Relaxed structures from a DFT study of the C11b MoSi2(110) / 7 atomic planes of Ta-terminated rock-salt TaN(111) / C11b MoSi2(110) junction

They can include metastable forms and reference structures, such as a clean host or a free molecule. Learned potentials proposed many of the starting structures, and made any amorphous part.

The stack (30 Mo, 21 N, 60 Si and 28 Ta atoms), relaxed in r2SCAN under constraints:
139
Lattice="7.9539 0 0 -3.977 6.9025 0 0 0 44" pbc="T T F"
Si 1.305 0 6.5
Mo 3.977 0 6.5
Si 6.649 0 6.5
Mo 0 2.301 6.5
Si 2.672 2.301 6.5
Si 5.282 2.301 6.5
Si -1.305 4.602 6.5
Si 1.305 4.602 6.5
Mo 3.977 4.602 6.5
Mo 0 0 8.752
Si 2.672 0 8.752
Si 5.282 0 8.752
Si -1.305 2.301 8.752
Si 1.305 2.301 8.752
Mo 3.977 2.301 8.752
Mo 0 4.602 8.752
Si 2.672 4.602 8.752
Si 5.282 4.602 8.752
Si 6.635 0.001 10.983
Mo -0.002 2.303 11
Si 2.671 2.306 11.006
Si 5.286 2.307 11.011
Si -1.302 4.596 11.011
Si 1.307 4.6 11.009
Mo 3.976 4.603 11.003
Si -2.675 6.9 10.989
Mo 0.008 6.899 10.998
Si 2.706 0.016 13.183
Mo 3.952 6.895 13.221
Si 1.301 2.314 13.256
Mo 3.982 2.311 13.257
Si 6.626 2.303 13.272
Mo 0 4.6 13.289
Si 2.659 4.586 13.283
Si 5.299 4.596 13.259
Si 1.329 6.896 13.286
Si 1.356 0.015 15.201
Mo 3.957 0.069 15.473
Mo -0.042 2.252 15.473
Si 2.563 2.318 15.528
Mo 4.031 4.576 15.475
Si 5.263 2.314 15.581
Si -1.261 4.755 15.569
Si 2.737 6.754 15.581
Si 1.312 4.607 15.687
Ta 1.295 0.045 17.669
Ta 6.379 1.107 17.78
Ta 3.62 2.049 17.847
Ta -2.112 3.897 17.822
Ta 0.792 2.997 17.91
Ta 0.104 5.879 17.898
Ta 2.979 5.017 17.965
N 2.962 0.383 19.109
N 0.163 1.284 19.135
N 4.793 5.361 19.073
N 1.849 6.401 19.109
N 5.246 2.308 19.32
N 2.407 3.253 19.293
N -0.446 4.227 19.304
Ta 4.058 3.81 20.467
Ta 1.325 4.759 20.532
Ta -1.572 5.716 20.548
Ta 3.567 6.509 20.538
Ta 4.645 0.503 20.555
Ta 1.809 1.482 20.584
Ta -0.952 2.517 20.593
N 3.6 2.047 21.66
N 0.771 3.034 21.711
N -2.13 3.915 21.698
N 6.364 0.947 21.853
N 2.927 4.881 22.01
N 0.026 5.762 21.996
N -2.803 6.749 22.047
Ta 2.964 0.412 23.123
Ta 1.749 6.28 23.114
Ta 0.128 1.391 23.152
Ta 5.184 2.287 23.169
Ta 2.369 3.081 23.16
Ta -0.528 4.038 23.175
Ta 4.693 4.986 23.24
N 1.242 4.57 24.403
N -1.611 5.544 24.414
N 3.504 6.488 24.388
N 4.61 0.61 24.572
N 1.811 1.511 24.598
N -1.052 2.395 24.598
N 3.957 3.435 24.634
Ta 5.772 3.779 25.743
Ta 0.692 2.917 25.81
Ta 0.004 5.799 25.797
Ta 6.349 0.787 25.928
Ta 2.909 4.899 25.885
Ta -2.824 6.747 25.86
Ta 3.478 1.849 26.039
Si -0.515 4.189 28.02
Si 6.013 2.043 28.126
Si 2.058 4.042 28.138
Si 3.487 6.483 28.126
Mo 0.817 1.825 28.235
Mo 4.719 4.221 28.232
Si -1.766 6.478 28.179
Mo 0.839 6.545 28.234
Si 3.418 1.879 28.506
Si -0.532 1.9 30.421
Si -1.863 4.21 30.424
Mo 0.796 4.196 30.418
Si 3.451 4.2 30.449
Si 2.124 6.493 30.435
Si 2.067 1.878 30.524
Mo 4.799 1.901 30.487
Mo -3.186 6.485 30.45
Si -0.505 6.482 30.451
Mo 0.787 1.897 32.709
Si 3.47 1.896 32.718
Si 6.091 1.892 32.724
Si -0.512 4.196 32.698
Si 2.097 4.2 32.696
Mo 4.773 4.193 32.704
Si -1.876 6.49 32.701
Mo 0.797 6.493 32.707
Si 3.463 6.489 32.696
Si -0.511 1.893 34.955
Si 2.099 1.893 34.955
Mo 4.771 1.893 34.955
Si -1.878 4.194 34.955
Mo 0.794 4.194 34.955
Si 3.466 4.194 34.955
Mo -3.183 6.495 34.955
Si -0.511 6.495 34.955
Si 2.099 6.495 34.955
Mo 0.794 1.893 37.207
Si 3.466 1.893 37.207
Si 6.076 1.893 37.207
Si -0.511 4.194 37.207
Si 2.099 4.194 37.207
Mo 4.771 4.194 37.207
Si -1.878 6.495 37.207
Mo 0.794 6.495 37.207
Si 3.466 6.495 37.207

The stack (30 Mo, 21 N, 60 Si and 28 Ta atoms), relaxed in r2SCAN under constraints:
139
Lattice="7.9539 0 0 -3.977 6.9025 0 0 0 44" pbc="T T F"
Si 1.305 0 6.5
Mo 3.977 0 6.5
Si 6.649 0 6.5
Mo 0 2.301 6.5
Si 2.672 2.301 6.5
Si 5.282 2.301 6.5
Si -1.305 4.602 6.5
Si 1.305 4.602 6.5
Mo 3.977 4.602 6.5
Mo 0 0 8.752
Si 2.672 0 8.752
Si 5.282 0 8.752
Si -1.305 2.301 8.752
Si 1.305 2.301 8.752
Mo 3.977 2.301 8.752
Mo 0 4.602 8.752
Si 2.672 4.602 8.752
Si 5.282 4.602 8.752
Si 1.309 0.006 11.016
Si 6.648 0.006 11.007
Mo 0 2.304 10.999
Si 2.676 2.295 11.012
Si 5.285 2.297 11.011
Si -1.318 4.602 10.987
Si 1.303 4.599 10.988
Mo 3.984 4.599 10.993
Mo -0.002 6.9 10.999
Mo -0.024 4.586 13.226
Si 2.701 4.617 13.183
Mo 0.006 0.012 13.251
Si 2.65 0.001 13.284
Si 5.278 0.01 13.263
Si 1.325 2.294 13.257
Mo 3.981 2.301 13.278
Si 6.637 2.283 13.285
Si 5.301 4.598 13.279
Si 1.361 4.618 15.221
Mo 0.054 2.268 15.48
Si -1.26 4.463 15.55
Mo 3.967 4.661 15.453
Mo -0.041 6.865 15.474
Si 2.72 2.436 15.556
Si -2.687 6.899 15.599
Si 2.571 6.893 15.555
Si 5.286 2.304 15.672
Ta 1.339 4.671 17.7
Ta 1.898 1.601 17.813
Ta -1.608 5.611 17.798
Ta 4.803 0.714 17.882
Ta -0.99 2.704 17.91
Ta 4.147 3.584 17.887
Ta 3.617 6.666 17.883
N 3.127 0.335 19.1
N 2.426 3.308 19.114
N -0.313 4.33 19.069
N 1.845 6.212 19.205
N 0.188 1.424 19.263
N 5.253 2.37 19.338
N 4.641 5.279 19.275
Ta 1.465 0.08 20.53
Ta 6.406 0.963 20.457
Ta -1.99 4.115 20.508
Ta 3.429 1.964 20.561
Ta 0.838 3.087 20.585
Ta 2.861 4.874 20.6
Ta 0.048 5.845 20.561
N 4.727 0.673 21.723
N -1.002 2.624 21.704
N 4.225 3.635 21.713
N 3.614 6.62 21.683
N 1.688 1.714 22.004
N -1.65 5.685 22.035
N 1.14 4.714 22.067
Ta 3.048 0.498 23.108
Ta 5.217 2.339 23.149
Ta 2.469 3.428 23.128
Ta -0.086 1.321 23.194
Ta -0.627 4.203 23.187
Ta 4.458 5.291 23.162
Ta 1.906 6.403 23.172
N 1.276 0.085 24.373
N 0.643 3.054 24.415
N 0.069 5.958 24.387
N 3.48 2.081 24.571
N 5.628 4.017 24.557
N 2.848 4.948 24.616
N 6.194 1.01 24.66
Ta 1.692 1.768 25.776
Ta -1.133 2.659 25.807
Ta -1.632 5.692 25.836
Ta 3.529 6.613 25.78
Ta 4.505 0.637 25.928
Ta 1.099 4.7 25.887
Ta 3.995 3.674 26.022
Si -0.01 1.356 28.017
Si 5.387 1.529 28.134
Si 1.408 3.515 28.143
Si -0.029 5.948 28.117
Si -2.717 5.964 28.145
Mo 2.724 1.336 28.22
Mo 2.623 5.907 28.201
Mo -1.341 3.735 28.256
Si 4.022 3.684 28.496
Si 1.345 1.35 30.421
Si 3.985 1.361 30.448
Mo 6.642 1.358 30.411
Si 0.016 3.658 30.42
Mo -1.305 5.982 30.441
Si 1.34 5.968 30.421
Si 3.966 5.979 30.437
Mo 2.636 3.659 30.475
Si 5.369 3.685 30.518
Si -0.007 1.362 32.69
Mo 2.663 1.369 32.698
Si 5.34 1.359 32.689
Mo -1.306 3.663 32.702
Si 1.345 3.668 32.718
Si 3.966 3.665 32.712
Si -2.619 5.973 32.693
Si -0.004 5.974 32.685
Mo 2.662 5.968 32.699
Si 1.359 1.366 34.948
Si 3.969 1.366 34.948
Mo 6.641 1.366 34.948
Si -0.008 3.667 34.948
Mo 2.664 3.667 34.948
Si 5.336 3.667 34.948
Mo -1.313 5.968 34.948
Si 1.359 5.968 34.948
Si 3.969 5.968 34.948
Si -0.008 1.366 37.199
Mo 2.664 1.366 37.199
Si 5.336 1.366 37.199
Mo -1.313 3.667 37.199
Si 1.359 3.667 37.199
Si 3.969 3.667 37.199
Si -2.618 5.968 37.199
Si -0.008 5.968 37.199
Mo 2.664 5.968 37.199

The stack (30 Mo, 21 N, 60 Si and 28 Ta atoms), relaxed in r2SCAN under constraints:
139
Lattice="7.9539 0 0 -3.977 6.9025 0 0 0 44" pbc="T T F"
Si 1.305 0 6.5
Mo 3.977 0 6.5
Si 6.649 0 6.5
Mo 0 2.301 6.5
Si 2.672 2.301 6.5
Si 5.282 2.301 6.5
Si -1.305 4.602 6.5
Si 1.305 4.602 6.5
Mo 3.977 4.602 6.5
Mo 0 0 8.752
Si 2.672 0 8.752
Si 5.282 0 8.752
Si -1.305 2.301 8.752
Si 1.305 2.301 8.752
Mo 3.977 2.301 8.752
Mo 0 4.602 8.752
Si 2.672 4.602 8.752
Si 5.282 4.602 8.752
Mo -0.008 2.304 10.998
Si 2.675 2.303 10.989
Si 5.296 2.3 10.983
Si -1.307 4.604 11.009
Si 1.301 4.608 11.011
Mo 3.978 4.6 11.003
Si -2.671 6.897 11.005
Mo 0.002 6.901 11
Si 2.668 6.896 11.011
Si 1.27 2.284 13.183
Mo 4.003 2.308 13.22
Si -1.328 2.307 13.286
Si -2.659 4.617 13.283
Mo 0.001 4.603 13.289
Si 2.654 4.607 13.258
Si -1.302 6.889 13.256
Si 1.328 6.9 13.272
Mo 3.971 6.893 13.256
Si 2.621 2.283 15.199
Mo 4.018 0.052 15.473
Mo 0.02 2.233 15.475
Mo 3.922 4.63 15.476
Si -2.562 6.882 15.529
Si 5.218 2.455 15.575
Si 1.263 4.446 15.572
Si 2.689 6.893 15.579
Si -1.313 4.602 15.691
Ta 2.689 2.277 17.664
Ta 5.56 1.203 17.771
Ta 2.115 5.319 17.82
Ta 0.367 0.266 17.851
Ta -0.107 3.338 17.902
Ta -0.795 6.217 17.914
Ta 4.984 4.2 17.969
N 3.807 1.046 19.119
N 1.018 1.935 19.097
N 6.104 2.81 19.113
N 3.165 3.866 19.08
N 6.699 0.003 19.315
N 0.459 4.988 19.299
N -2.413 5.95 19.305
Ta 4.399 2.703 20.534
Ta 1.569 3.494 20.547
Ta -1.299 4.451 20.536
Ta 3.891 5.397 20.504
Ta 0.955 6.719 20.538
Ta 2.155 0.831 20.584
Ta -0.666 1.804 20.557
N 0.377 0.262 21.644
N 2.107 5.303 21.678
N -0.746 6.2 21.716
N 5.582 1.357 21.863
N 2.814 2.405 22.039
N -0.023 3.431 22.015
N 5.076 4.314 22.012
Ta 1.027 1.874 23.124
Ta -2.353 6.123 23.137
Ta 3.895 0.903 23.2
Ta 6.225 2.901 23.166
Ta 3.277 4.176 23.161
Ta 0.546 5.179 23.182
Ta 2.768 6.886 23.179
N 1.622 3.66 24.41
N -1.182 4.666 24.385
N 4.462 2.68 24.472
N 2.192 0.832 24.565
N -0.668 1.691 24.569
N 3.936 5.612 24.586
N 1.161 6.748 24.672
Ta 0.466 0.369 25.825
Ta 5.153 4.315 25.817
Ta -0.645 6.372 25.757
Ta 2.762 2.448 25.91
Ta -0.016 3.417 25.851
Ta 2.191 5.271 25.916
Ta 5.621 1.431 26.039
Si -2.337 5.975 28.03
Si 3.059 1.215 28.129
Si 1.616 3.669 28.121
Mo 4.271 3.618 28.224
Si -1.072 3.687 28.175
Mo 0.394 5.946 28.241
Si 3.05 6.136 28.154
Mo 0.308 1.441 28.255
Si 5.665 1.382 28.507
Si 1.665 1.366 30.427
Si 2.988 3.675 30.441
Si -0.983 5.96 30.432
Mo 4.313 5.969 30.428
Mo 4.287 1.365 30.492
Si 7.016 1.391 30.531
Mo 0.342 3.686 30.452
Si 5.612 3.686 30.452
Si 1.658 5.968 30.459
Mo 0.344 1.369 32.714
Si 2.995 1.374 32.73
Si 5.615 1.371 32.723
Si -0.97 3.679 32.705
Si 1.645 3.68 32.7
Mo 4.312 3.675 32.713
Si -2.333 5.972 32.704
Mo 0.335 5.977 32.711
Si 3.012 5.968 32.703
Si 1.642 1.373 34.961
Mo 4.314 1.373 34.961
Si 6.986 1.373 34.961
Mo 0.337 3.674 34.961
Si 3.009 3.674 34.961
Si 5.619 3.674 34.961
Si -0.968 5.975 34.961
Si 1.642 5.975 34.961
Mo 4.314 5.975 34.961
Mo 0.337 1.373 37.212
Si 3.009 1.373 37.212
Si 5.619 1.373 37.212
Si -0.968 3.674 37.212
Si 1.642 3.674 37.212
Mo 4.314 3.674 37.212
Si -2.335 5.975 37.212
Mo 0.337 5.975 37.212
Si 3.009 5.975 37.212

One of the parted halves (15 Mo, 21 N, 30 Si and 28 Ta atoms), relaxed in r2SCAN with the first 18 atoms held:
94
Lattice="7.9539 0 0 -3.977 6.9025 0 0 0 44" pbc="T T F"
Si 1.305 0 6.5
Mo 3.977 0 6.5
Si 6.649 0 6.5
Mo 0 2.301 6.5
Si 2.672 2.301 6.5
Si 5.282 2.301 6.5
Si -1.305 4.602 6.5
Si 1.305 4.602 6.5
Mo 3.977 4.602 6.5
Mo 0 0 8.752
Si 2.672 0 8.752
Si 5.282 0 8.752
Si -1.305 2.301 8.752
Si 1.305 2.301 8.752
Mo 3.977 2.301 8.752
Mo 0 4.602 8.752
Si 2.672 4.602 8.752
Si 5.282 4.602 8.752
Si 1.309 0.008 11.017
Mo 3.975 0 10.999
Si 6.647 0.009 11.008
Mo -0.001 2.307 10.997
Si 2.676 2.297 11.012
Si 5.285 2.299 11.01
Si -1.318 4.605 10.986
Si 1.303 4.602 10.987
Mo 3.984 4.602 10.992
Mo 0.008 0.017 13.25
Mo -0.024 4.59 13.222
Si 2.703 4.622 13.181
Si 2.65 0.007 13.284
Si 5.278 0.015 13.265
Si -1.318 2.288 13.286
Si 1.324 2.299 13.252
Mo 3.979 2.305 13.275
Si 5.298 4.602 13.276
Si 1.361 4.624 15.214
Mo 0.058 2.279 15.481
Si 2.726 2.445 15.545
Si -1.267 4.469 15.537
Mo 3.966 4.674 15.455
Mo -0.044 6.871 15.478
Si 1.284 0.003 15.598
Si 6.542 0.005 15.564
Si 5.281 2.306 15.689
Ta 1.352 4.69 17.687
Ta 1.907 1.612 17.799
Ta -1.625 5.621 17.784
Ta 4.796 0.702 17.902
Ta -1.002 2.71 17.905
Ta 4.142 3.582 17.899
Ta 3.606 6.64 17.889
N -0.31 4.347 19.017
N 3.097 0.334 19.106
N 2.388 3.289 19.127
N 0.197 1.387 19.204
N 4.643 5.258 19.276
N 1.877 6.29 19.276
N 5.256 2.341 19.352
Ta 1.452 0.044 20.535
Ta -1.964 4.062 20.514
Ta 0.051 5.837 20.532
Ta 6.515 1.11 20.62
Ta 3.432 1.948 20.572
Ta 0.688 3.051 20.586
Ta 2.81 4.835 20.569
N 4.731 0.648 21.674
N 4.203 3.661 21.689
N 3.615 6.527 21.655
N 1.702 1.716 21.992
N -1.045 2.774 22.016
N 1.144 4.685 22.055
N -1.601 5.613 22.055
Ta 3.037 0.481 23.108
Ta -0.035 1.252 23.145
Ta 5.081 2.298 23.116
Ta 2.482 3.409 23.133
Ta 1.9 6.404 23.13
Ta 4.476 5.288 23.158
Ta -0.499 4.335 23.438
N 1.254 0.045 24.415
N 0.703 2.948 24.448
N 5.656 3.978 24.49
N 0.128 6.047 24.49
N 6.258 1.095 24.573
N 3.442 2.051 24.563
N 2.829 4.996 24.574
Ta 1.742 1.71 25.831
Ta -1.08 2.698 25.79
Ta 4.04 3.676 25.848
Ta 1.173 4.655 25.831
Ta -1.665 5.673 25.77
Ta 3.468 6.634 25.795
Ta 4.572 0.721 25.869

One of the parted halves (15 Mo and 30 Si atoms), relaxed in r2SCAN with the first 18 atoms held:
45
Lattice="7.9539 0 0 -3.977 6.9025 0 0 0 44" pbc="T T F"
Si 1.359 1.366 34.948
Si 3.969 1.366 34.948
Mo 6.641 1.366 34.948
Si -0.008 3.667 34.948
Mo 2.664 3.667 34.948
Si 5.336 3.667 34.948
Mo -1.313 5.968 34.948
Si 1.359 5.968 34.948
Si 3.969 5.968 34.948
Si -0.008 1.366 37.199
Mo 2.664 1.366 37.199
Si 5.336 1.366 37.199
Mo -1.313 3.667 37.199
Si 1.359 3.667 37.199
Si 3.969 3.667 37.199
Si -2.618 5.968 37.199
Si -0.008 5.968 37.199
Mo 2.664 5.968 37.199
Si -0.03 1.365 28.207
Si 5.352 1.367 28.207
Si 1.375 3.665 28.208
Si 3.947 3.667 28.207
Si -2.601 5.967 28.207
Si -0.029 5.967 28.207
Mo 2.661 1.365 28.296
Mo -1.316 3.667 28.296
Mo 2.66 5.966 28.295
Si 1.36 1.366 30.425
Si 3.963 1.366 30.425
Si -0.014 3.666 30.425
Si 5.337 3.667 30.425
Si 1.36 5.967 30.425
Si 3.963 5.967 30.424
Mo 6.639 1.366 30.472
Mo 2.662 3.667 30.472
Mo -1.315 5.968 30.473
Si 0 1.366 32.695
Mo 2.663 1.366 32.708
Si 5.326 1.366 32.695
Mo -1.314 3.667 32.708
Si 1.35 3.667 32.695
Si 3.977 3.667 32.695
Si -2.627 5.968 32.695
Si 0 5.968 32.695
Mo 2.663 5.968 32.708
